Relaxed structures from a DFT study of one Ti atom on free-standing pristine monolayer 1T-PtS2

They can include metastable forms and reference structures, such as a clean host or a free molecule. Learned potentials proposed many of the starting structures, and made any amorphous part.

A slab (Pt16S32Ti), relaxed in r2SCAN+rVV10:
49
Lattice="14.0943 0 0 -7.0471 12.206 0 0 0 16" pbc="T T F"
S -4.154 11.826 6.401
S 4.435 2.497 6.549
S 2.623 5.537 6.537
S 4.359 8.328 6.486
S 0.852 2.517 6.593
S -0.919 5.604 6.611
S 6.197 5.605 6.596
S 0.851 8.646 6.61
S -2.68 8.656 6.609
S -0.828 11.708 6.579
S 8.031 2.503 6.669
S 9.676 5.627 6.654
S 11.472 2.568 6.753
S 7.839 8.736 6.78
S 2.719 11.708 6.776
S 6.063 11.672 6.92
Pt 2.7 1.54 7.784
Pt 6.205 1.521 7.838
Pt 4.402 4.534 7.785
Pt 0.863 4.574 7.829
Pt 2.581 7.553 7.844
Pt -2.621 10.702 7.82
Pt -2.663 4.635 7.921
Pt 7.931 4.58 7.878
Pt -0.915 7.64 7.858
Pt 6.102 7.56 7.942
Pt 9.655 7.666 7.9
Pt 0.864 10.668 7.89
Pt -6.076 10.763 7.892
Pt 9.731 1.55 8.031
Pt -0.86 1.669 8.023
Pt 4.237 10.434 7.982
S 4.431 0.529 9.051
S 2.642 3.565 9.061
S 6.155 3.555 9.088
S 4.313 6.483 9.091
S 0.828 6.587 9.105
S -2.669 6.666 9.133
S -4.367 9.733 9.095
S -0.911 9.659 9.114
S 7.914 0.493 9.165
S 9.673 3.64 9.206
S -0.864 3.697 9.184
S 7.92 6.598 9.166
S 2.491 9.513 9.17
S 0.961 0.602 9.279
Ti 6.019 11.442 9.302
S 11.525 1.046 9.599
S 5.574 9.207 9.581

A slab (Pt16S32Ti), relaxed in r2SCAN+rVV10:
49
Lattice="14.0943 0 0 -7.0471 12.206 0 0 0 16" pbc="T T F"
S 4.645 2.705 6.402
S 7.907 2.601 6.549
S 2.586 11.72 6.536
S 5.872 11.828 6.486
S 11.48 2.574 6.597
S 2.636 5.566 6.609
S 6.206 5.644 6.578
S 0.874 8.618 6.61
S 4.394 8.629 6.609
S -0.914 11.696 6.592
S -0.857 5.575 6.653
S 9.71 5.714 6.67
S 0.918 2.43 6.781
S -2.607 8.661 6.752
S 7.978 8.716 6.776
S -4.474 11.63 6.921
Pt 6.211 1.577 7.784
Pt 9.655 1.554 7.784
Pt 4.437 4.595 7.82
Pt 7.947 4.622 7.838
Pt 0.872 10.677 7.828
Pt 4.311 10.674 7.843
Pt 13.126 1.514 7.942
Pt 2.762 1.571 7.894
Pt 0.899 4.538 7.899
Pt -2.635 4.588 7.878
Pt -0.838 7.592 7.92
Pt 2.639 7.603 7.857
Pt 6.15 7.629 7.889
Pt -4.359 7.662 8.031
Pt -2.504 10.636 8.022
Pt 7.635 10.666 7.982
S 7.936 0.514 9.061
S 11.298 0.502 9.091
S 2.725 3.567 9.095
S 6.2 3.583 9.051
S 9.684 3.562 9.087
S 0.918 6.572 9.131
S 4.389 6.597 9.113
S 2.599 9.639 9.103
S -0.893 3.571 9.167
S -2.578 6.566 9.205
S 7.912 6.617 9.164
S -0.75 9.618 9.183
S 5.963 9.615 9.169
S 4.528 0.541 9.28
Ti -4.695 11.706 9.301
S 0.193 0.232 9.58
S -3.9 9.467 9.598

A slab (Pt16S32Ti, net moment 2 μB), relaxed in r2SCAN+rVV10:
49
Lattice="14.0943 0 0 -7.0471 12.206 0 0 0 16" pbc="T T F"
S 1.137 2.712 6.355
S -4.133 11.839 6.355
S 4.509 2.606 6.483
S 2.689 5.638 6.549
S -0.823 11.72 6.549
S -0.907 5.579 6.608
S -2.671 8.635 6.608
S 0.855 8.633 6.637
S 8.071 2.562 6.672
S 9.708 5.607 6.683
S 6.252 5.713 6.672
S 4.372 8.648 6.747
S 2.627 11.672 6.746
S 11.492 2.453 6.803
S 7.868 8.729 6.803
S 6.081 11.65 6.952
Pt 2.782 1.609 7.672
Pt 6.215 1.556 7.795
Pt 0.915 4.589 7.79
Pt 4.453 4.609 7.795
Pt -2.618 10.708 7.79
Pt -0.744 1.61 7.87
Pt -2.627 4.567 7.919
Pt 7.966 4.601 7.924
Pt -0.915 7.612 7.864
Pt 2.589 7.588 7.906
Pt -4.407 7.651 7.919
Pt 0.816 10.659 7.906
Pt -6.027 10.759 7.872
Pt 9.689 1.487 8.04
Pt 6.13 7.651 8.041
Pt 4.147 10.534 8.138
S 4.457 0.547 9.003
S 2.7 3.59 9.003
S 1.105 0.64 9.14
S -0.783 3.596 9.093
S 6.171 3.565 9.092
S -2.644 6.613 9.133
S 0.827 6.565 9.118
S -0.951 9.643 9.118
S -4.326 9.733 9.094
S 7.829 0.487 9.166
S 9.707 3.573 9.212
S 4.334 6.54 9.166
S 7.946 6.624 9.212
S 2.386 9.518 9.283
Ti 6.154 11.693 9.349
S 10.957 0.184 9.645
S 5.636 9.401 9.645

A slab (Pt16S32Ti, net moment 2 μB), relaxed in r2SCAN+rVV10:
49
Lattice="14.0943 0 0 -7.0471 12.206 0 0 0 16" pbc="T T F"
S 4.419 2.54 6.035
S 7.908 2.541 6.035
S 0.904 2.559 6.032
S 11.424 2.559 6.031
S 2.646 5.612 6.036
S 6.164 5.596 6.017
S 9.682 5.612 6.035
S 4.391 8.634 6.036
S 7.938 8.634 6.035
S 6.164 11.669 6.032
S -0.883 5.586 6.077
S -2.638 8.651 6.073
S 0.872 8.651 6.072
S -4.414 11.703 6.077
S -0.883 11.691 6.073
S 2.649 11.703 6.077
Pt 13.211 1.527 7.196
Pt 6.164 1.526 7.305
Pt 2.656 1.55 7.308
Pt 9.672 1.551 7.308
Pt 0.907 4.58 7.308
Pt 4.402 4.578 7.277
Pt 7.926 4.578 7.277
Pt 11.421 4.58 7.308
Pt -4.406 7.63 7.305
Pt -0.883 7.627 7.323
Pt 2.64 7.63 7.305
Pt 6.164 7.63 7.277
Pt -2.647 10.683 7.323
Pt 0.881 10.683 7.323
Pt 4.415 10.656 7.309
Pt 7.914 10.656 7.308
S 6.164 3.574 8.528
S 4.413 6.607 8.528
S 7.915 6.606 8.528
S 0.846 0.528 8.606
S 4.409 0.519 8.564
S 7.919 0.519 8.563
S 11.484 0.53 8.605
S -0.883 3.522 8.605
S 2.656 3.571 8.556
S 9.672 3.571 8.555
S -2.657 6.614 8.564
S 0.89 6.614 8.564
S 6.164 9.646 8.556
S -4.411 9.653 8.564
S -0.883 9.664 8.571
S 2.645 9.654 8.564
Ti -0.882 1.525 9.983

A slab (Pt16S32Ti), relaxed in r2SCAN+rVV10:
49
Lattice="14.0943 0 0 -7.0471 12.206 0 0 0 16" pbc="T T F"
S 7.882 8.401 6.287
S 8.037 2.575 6.358
S 6.116 5.556 6.408
S 9.669 5.587 6.371
S 11.498 2.505 6.484
S -0.881 5.638 6.473
S 2.606 5.624 6.511
S -2.665 8.736 6.517
S 0.854 8.686 6.504
S 4.383 8.685 6.493
S 2.638 11.699 6.512
S 4.309 2.501 6.567
S -0.988 11.686 6.589
S 0.893 2.577 6.653
S 6.259 11.747 6.7
S -4.47 11.768 6.749
Pt 7.91 4.559 7.636
Pt 9.651 7.559 7.638
Pt 6.146 1.545 7.706
Pt 9.688 1.539 7.716
Pt 4.377 4.595 7.734
Pt 11.423 4.6 7.663
Pt 6.135 7.596 7.681
Pt -0.909 7.668 7.742
Pt 2.622 7.669 7.745
Pt 0.854 4.651 7.797
Pt 7.908 10.559 7.794
Pt 0.856 10.707 7.764
Pt 4.405 10.702 7.784
Pt -0.91 1.614 7.9
Pt -2.683 10.693 7.909
Pt 2.607 1.632 7.982
S 6.176 3.571 8.919
S 9.673 3.59 8.917
S -2.679 6.603 8.941
S 7.896 6.561 8.892
S 7.907 0.569 8.957
S -0.968 3.713 9.038
S 4.386 6.63 8.976
S 0.848 6.684 9.002
S 6.142 9.577 8.996
S -0.874 9.663 9.049
S 2.626 9.694 8.994
S 11.395 0.53 9.057
S 2.639 3.725 9.103
S -4.453 9.451 9.132
S 4.232 0.451 9.373
S 0.715 1.19 9.578
Ti -4.919 11.655 9.713

A slab (Pt16S32Ti, net moment 2 μB), relaxed in r2SCAN+rVV10:
49
Lattice="14.0943 0 0 -7.0471 12.206 0 0 0 16" pbc="T T F"
S 4.376 8.347 6.402
S 11.185 2.723 6.485
S 6.097 5.573 6.549
S 9.635 5.622 6.536
S 7.908 2.492 6.596
S 2.611 5.524 6.578
S -0.88 5.601 6.609
S -2.629 8.655 6.611
S 0.895 8.655 6.609
S 7.905 8.666 6.593
S 4.305 2.456 6.669
S -0.859 11.675 6.653
S 0.837 2.452 6.776
S -4.407 11.649 6.752
S 2.753 11.711 6.78
S 6.182 11.78 6.92
Pt 4.367 4.528 7.838
Pt 7.878 4.583 7.784
Pt 11.402 4.65 7.843
Pt 2.636 7.58 7.82
Pt 6.136 7.554 7.784
Pt 9.681 7.627 7.828
Pt 6.154 1.503 7.877
Pt 9.649 1.597 7.941
Pt 0.864 4.579 7.889
Pt -0.868 7.634 7.858
Pt 4.418 10.541 7.892
Pt -2.596 10.65 7.92
Pt 0.917 10.674 7.899
Pt 2.629 1.459 8.03
Pt -1.024 1.774 7.982
Pt -6.066 10.573 8.023
S 6.154 3.554 9.087
S 9.61 3.686 9.091
S 0.878 6.62 9.113
S 4.394 6.56 9.052
S 7.919 6.591 9.061
S -2.652 6.652 9.104
S -0.834 9.64 9.131
S 2.671 9.577 9.094
S 4.468 0.465 9.205
S 7.906 0.503 9.166
S 2.622 3.561 9.164
S -0.949 3.748 9.169
S -4.308 9.562 9.183
S 6.195 9.529 9.281
Ti 6.005 11.935 9.302
S 1.296 0.159 9.598
S 11.339 1.231 9.581

A slab (Pt16S32Ti, net moment 2 μB), relaxed in r2SCAN+rVV10:
49
Lattice="14.0943 0 0 -7.0471 12.206 0 0 0 16" pbc="T T F"
S 11.225 2.672 6.036
S 7.925 8.388 6.036
S 7.905 2.52 6.202
S -0.881 5.578 6.229
S 6.133 5.589 6.202
S 9.671 5.586 6.175
S 0.87 8.642 6.21
S 4.392 8.641 6.193
S -2.659 8.657 6.229
S 2.63 11.693 6.193
S 6.175 11.705 6.174
S 4.296 2.482 6.326
S 2.62 5.578 6.251
S -0.909 11.689 6.25
S 0.937 2.485 6.4
S -4.429 11.778 6.4
Pt 9.652 1.545 7.422
Pt 13.144 1.574 7.371
Pt 7.903 4.565 7.424
Pt 11.418 4.584 7.439
Pt 6.163 7.59 7.422
Pt 9.677 7.6 7.439
Pt 7.933 10.599 7.371
Pt 4.387 10.673 7.43
Pt 6.153 1.513 7.494
Pt 0.871 4.577 7.524
Pt 4.385 4.576 7.494
Pt -0.89 7.626 7.467
Pt 2.632 7.628 7.462
Pt -2.65 10.676 7.523
Pt 0.873 10.675 7.462
Pt 2.664 1.54 7.762
S 7.928 0.5 8.72
S 11.456 0.487 8.727
S -0.94 3.538 8.695
S 6.162 3.56 8.725
S 9.66 3.565 8.673
S -2.645 6.613 8.727
S 0.868 6.631 8.724
S 4.395 6.619 8.719
S 7.916 6.587 8.673
S -4.455 9.626 8.695
S -0.872 9.646 8.724
S 2.642 9.665 8.696
S 6.148 9.682 8.728
S 4.506 0.468 8.844
S 2.656 3.671 8.844
Ti 6.973 12.165 8.935
S 1.568 0.907 9.964

A slab (Pt16S32Ti, net moment 2 μB), relaxed in r2SCAN+rVV10:
49
Lattice="14.0943 0 0 -7.0471 12.206 0 0 0 16" pbc="T T F"
Pt -0.883 2.142 6.368
S 1.287 2.699 6.606
S 11.041 2.699 6.605
S 4.422 2.513 6.937
S 7.906 2.513 6.937
S -0.883 5.553 6.892
S 2.657 5.62 6.929
S 6.164 5.617 6.927
S 9.671 5.62 6.929
S 6.164 11.632 6.913
S -2.65 8.63 6.959
S 0.884 8.63 6.959
S 4.404 8.687 6.999
S 7.924 8.687 6.999
S -4.405 11.66 6.969
S -0.883 11.672 6.972
S 2.64 11.66 6.969
Pt 0.906 4.54 8.113
Pt 11.422 4.54 8.113
Pt 2.677 1.515 8.159
Pt 6.164 1.504 8.212
Pt 9.652 1.515 8.159
Pt 4.412 4.572 8.165
Pt 7.916 4.572 8.165
Pt -0.883 7.589 8.18
Pt 2.643 7.618 8.21
Pt 6.164 7.631 8.216
Pt 9.686 7.618 8.209
Pt -2.641 10.654 8.22
Pt 0.875 10.654 8.22
Pt -6.162 10.677 8.263
Pt 4.396 10.677 8.263
Ti 13.212 1.129 8.564
S -0.883 3.491 9.356
S 2.649 3.552 9.391
S 6.164 3.555 9.429
S 9.679 3.552 9.391
S -2.627 6.554 9.423
S 0.861 6.553 9.423
S 4.407 6.587 9.441
S 7.922 6.587 9.441
S 4.403 0.486 9.472
S 7.925 0.486 9.472
S -4.383 9.637 9.492
S -0.883 9.621 9.458
S 2.617 9.637 9.492
S 6.164 9.65 9.507
S 1.061 0.473 9.632
S 11.268 0.473 9.631

A slab (Pt16S32Ti, net moment 2 μB), relaxed in r2SCAN+rVV10:
49
Lattice="14.0943 0 0 -7.0471 12.206 0 0 0 16" pbc="T T F"
S 11.19 1.861 5.693
S 6.247 11.5 7.342
S 0.951 2.471 7.515
S 4.413 2.517 7.595
S 8.02 2.542 7.594
Pt 11.844 2.509 7.596
S -0.892 5.617 7.55
S 2.65 5.586 7.578
S 6.183 5.588 7.569
S 9.7 5.653 7.596
S 4.418 8.644 7.57
S -2.614 8.671 7.6
S 0.909 8.655 7.594
S 7.95 8.675 7.582
S -4.346 11.686 7.598
S -0.829 11.691 7.597
S 2.694 11.731 7.593
Ti 13.486 1.038 8.818
Pt 6.222 1.536 8.818
Pt 0.867 4.523 8.758
Pt 4.418 4.567 8.818
Pt 7.954 4.588 8.826
Pt -2.674 4.68 8.84
Pt -0.858 7.64 8.837
Pt 2.663 7.619 8.827
Pt 6.185 7.625 8.814
Pt -4.394 7.672 8.844
Pt -6.129 10.683 8.839
Pt 0.938 10.691 8.841
Pt 4.466 10.683 8.803
Pt 2.685 1.502 8.854
Pt 9.771 1.532 8.882
Pt -2.588 10.691 8.854
S -0.956 3.393 9.814
S 0.887 6.554 10.042
S 4.482 0.514 10.107
S 7.969 0.524 10.084
S 11.501 0.466 10.139
S 2.632 3.555 10.052
S 6.196 3.562 10.064
S 9.726 3.588 10.068
S 4.43 6.599 10.061
S 7.938 6.626 10.077
S -2.634 6.695 10.115
S 6.202 9.647 10.076
S -4.371 9.695 10.112
S -0.844 9.669 10.117
S 2.721 9.683 10.055
S 1.079 0.393 10.307

A slab (Pt16S32Ti, net moment 2 μB), relaxed in r2SCAN+rVV10:
49
Lattice="14.0943 0 0 -7.0471 12.206 0 0 0 16" pbc="T T F"
S 1.011 2.682 6.368
S 6.111 11.516 6.368
S 4.446 2.547 6.51
S 2.669 5.582 6.531
S 6.209 5.57 6.545
S 4.428 8.63 6.53
S 7.945 8.608 6.511
S -4.388 11.688 6.495
S 7.994 2.527 6.583
S 11.515 2.506 6.647
S 9.737 5.546 6.583
S -0.866 5.595 6.613
S -2.614 8.634 6.563
S 0.89 8.641 6.575
S -0.856 11.679 6.563
S 2.65 11.684 6.613
Ti -0.531 1.324 7.429
Pt 2.654 1.528 7.738
Pt 7.932 10.67 7.739
Pt 6.179 1.516 7.795
Pt 0.913 4.601 7.843
Pt 4.434 4.564 7.783
Pt 7.967 4.555 7.825
Pt -4.389 7.622 7.795
Pt -0.867 7.632 7.839
Pt 2.667 7.615 7.791
Pt 6.192 7.61 7.783
Pt 4.401 10.641 7.843
Pt -2.639 10.678 7.788
Pt 0.886 10.667 7.839
Pt 9.714 1.481 7.892
Pt -2.591 4.579 7.892
S 4.373 0.525 9.004
S 2.681 3.539 9.032
S 6.182 3.545 9.045
S 4.432 6.596 9.031
S 7.949 6.606 9.045
S 6.203 9.641 9.032
S -4.434 9.683 9.004
S 0.936 0.477 9.086
S 7.902 0.504 9.076
S 9.73 3.537 9.114
S -2.652 6.636 9.076
S 0.922 6.61 9.067
S 2.665 9.628 9.067
S -0.896 9.672 9.077
S 11.12 0.23 9.398
S -0.805 3.987 9.398
Pt 12.69 1.828 9.632

A slab (Pt16S32Ti, net moment 2 μB), relaxed in r2SCAN+rVV10:
49
Lattice="14.0943 0 0 -7.0471 12.206 0 0 0 16" pbc="T T F"
S 4.387 8.339 6.355
S 7.942 8.34 6.355
S 2.629 5.533 6.549
S 6.164 5.472 6.483
S 9.699 5.532 6.548
S -0.883 5.623 6.636
S -2.647 8.676 6.608
S 0.881 8.676 6.608
S 4.345 2.408 6.672
S 7.983 2.409 6.672
S 0.863 2.569 6.746
S 11.466 2.568 6.745
S -0.884 11.675 6.683
S -4.507 11.707 6.803
S 2.74 11.706 6.803
S 6.163 11.795 6.952
Pt 6.164 7.465 7.672
Pt 4.402 4.519 7.795
Pt 7.927 4.519 7.795
Pt 2.65 7.593 7.79
Pt 9.678 7.593 7.79
Pt 6.164 1.48 7.924
Pt -2.656 4.643 7.905
Pt 0.89 4.644 7.906
Pt -0.883 7.666 7.865
Pt 4.399 10.52 7.872
Pt 7.928 10.521 7.872
Pt -2.664 10.671 7.919
Pt 0.897 10.671 7.919
Pt 2.605 1.545 8.041
Pt 9.723 1.545 8.04
Pt -0.883 1.822 8.137
S 4.408 6.547 9.003
S 7.921 6.547 9.003
S 6.164 3.553 9.092
S -2.66 6.681 9.118
S 0.895 6.682 9.118
S 6.163 9.403 9.139
S -4.427 9.559 9.094
S 2.659 9.559 9.095
S -0.884 9.663 9.133
S 4.402 0.486 9.213
S 7.926 0.486 9.212
S 2.67 3.656 9.166
S 9.66 3.655 9.165
S -0.883 3.854 9.282
Ti 6.164 11.71 9.349
S 0.843 1.101 9.645
S 11.486 1.1 9.644

A slab (Pt16S32Ti, net moment 2 μB), relaxed in r2SCAN+rVV10:
49
Lattice="14.0943 0 0 -7.0471 12.206 0 0 0 16" pbc="T T F"
S 0.368 2.737 6.402
S -3.724 11.97 6.419
Ti 1.165 0.497 6.698
S 6.034 11.665 6.72
S 4.599 2.586 6.833
S 11.314 2.585 6.818
S -0.952 5.638 6.796
S 2.652 5.586 6.837
S -2.638 8.634 6.835
S 7.965 2.565 6.897
S 6.173 5.606 6.887
S 9.645 5.633 6.869
S 0.88 8.641 6.914
S 4.363 8.621 6.949
S 7.838 8.637 6.906
S -0.734 11.701 6.91
S 2.628 11.689 6.94
Pt 2.927 1.535 8.02
Pt 13.068 1.569 7.978
Pt 0.828 4.542 7.97
Pt 4.412 4.573 8.112
Pt 7.924 4.601 8.143
Pt 11.401 4.612 8.08
Pt -0.896 7.617 8.124
Pt 9.664 7.666 8.102
Pt 7.799 10.632 8.109
Pt -2.562 10.69 8.059
Pt 6.253 1.529 8.157
Pt 9.691 1.527 8.172
Pt 2.617 7.581 8.162
Pt 6.126 7.608 8.18
Pt 0.909 10.649 8.217
Pt 4.354 10.626 8.216
S 0.942 0.573 9.081
S -0.924 3.543 9.249
S 2.584 3.486 9.225
S -4.45 9.775 9.221
S 0.854 6.491 9.332
S -2.675 6.629 9.348
S 11.479 0.508 9.408
S 6.17 3.574 9.392
S 9.69 3.586 9.39
S 4.358 6.558 9.422
S 7.927 6.638 9.392
S -0.916 9.63 9.405
S 4.692 0.377 9.516
S 7.977 0.484 9.465
S 2.657 9.602 9.451
S 5.92 9.498 9.598

A slab (Pt16S32Ti, net moment 2 μB), relaxed in r2SCAN+rVV10:
49
Lattice="14.0943 0 0 -7.0471 12.206 0 0 0 16" pbc="T T F"
S -4.14 11.834 6.402
S 4.449 2.506 6.548
S 2.638 5.546 6.534
S 4.374 8.337 6.484
S 0.866 2.525 6.592
S -0.904 5.614 6.609
S 6.211 5.615 6.593
S -2.666 8.666 6.607
S 0.866 8.656 6.607
S -0.813 11.717 6.577
S 8.045 2.512 6.667
S 9.69 5.637 6.651
S 11.486 2.578 6.751
S 7.853 8.747 6.779
S 2.735 11.717 6.775
S 6.078 11.683 6.92
Pt 2.714 1.549 7.783
Pt 6.219 1.531 7.837
Pt 4.417 4.543 7.782
Pt 0.878 4.583 7.827
Pt 2.596 7.562 7.842
Pt -2.606 10.711 7.819
Pt -2.648 4.645 7.919
Pt 7.945 4.59 7.875
Pt -0.9 7.65 7.856
Pt 6.117 7.57 7.939
Pt -4.425 7.676 7.897
Pt 0.879 10.678 7.887
Pt -6.062 10.773 7.892
Pt 9.746 1.56 8.029
Pt -0.847 1.679 8.023
Pt 4.253 10.445 7.981
S 4.446 0.538 9.05
S 2.657 3.575 9.059
S 6.17 3.565 9.085
S 4.327 6.492 9.089
S 0.842 6.597 9.102
S -2.654 6.676 9.13
S -4.352 9.742 9.093
S -0.895 9.669 9.112
S 7.929 0.503 9.163
S -0.849 3.707 9.182
S 9.687 3.65 9.203
S 7.935 6.607 9.164
S 2.507 9.522 9.167
S 0.975 0.612 9.28
Ti 6.031 11.453 9.303
S 11.538 1.058 9.598
S 5.589 9.217 9.58

A slab (Pt16S32Ti, net moment 2 μB), relaxed in r2SCAN+rVV10:
49
Lattice="14.0943 0 0 -7.0471 12.206 0 0 0 16" pbc="T T F"
Pt -5.658 10.399 6.368
S 7.837 8.241 6.607
S -4.089 11.998 6.607
S 4.365 2.601 6.938
S 7.924 2.558 6.929
S 6.107 5.618 6.938
S 9.681 5.593 6.93
S -2.701 8.692 6.894
S -0.874 11.725 6.93
S 6.084 11.758 6.914
S 11.462 2.548 7.001
S 0.825 2.589 6.971
S -0.921 5.624 6.961
S 2.597 5.633 6.973
S 0.846 8.684 6.96
S 4.348 8.69 6.97
S 2.655 11.705 7.001
Pt 9.62 7.65 8.115
Pt -2.685 10.749 8.115
Pt 2.628 1.588 8.16
Pt 6.143 1.562 8.167
Pt 9.668 1.551 8.217
Pt 0.837 4.619 8.221
Pt 4.363 4.614 8.213
Pt 7.896 4.597 8.167
Pt 11.418 4.607 8.212
Pt 6.116 7.629 8.16
Pt -0.938 7.675 8.182
Pt 2.595 7.665 8.221
Pt 0.849 10.713 8.211
Pt 13.19 1.559 8.265
Pt 4.375 10.702 8.264
Ti 7.562 10.905 8.564
S 4.379 0.546 9.392
S 7.885 0.551 9.443
S 6.138 3.589 9.43
S 9.643 3.595 9.443
S 7.893 6.634 9.392
S -2.707 6.683 9.425
S -4.488 9.724 9.359
S -0.964 9.702 9.425
S 11.417 0.541 9.509
S -0.915 3.619 9.494
S 2.6 3.598 9.473
S 4.361 6.648 9.473
S 0.821 6.659 9.459
S 2.586 9.682 9.494
S 0.918 0.71 9.632
S 6.022 9.549 9.631
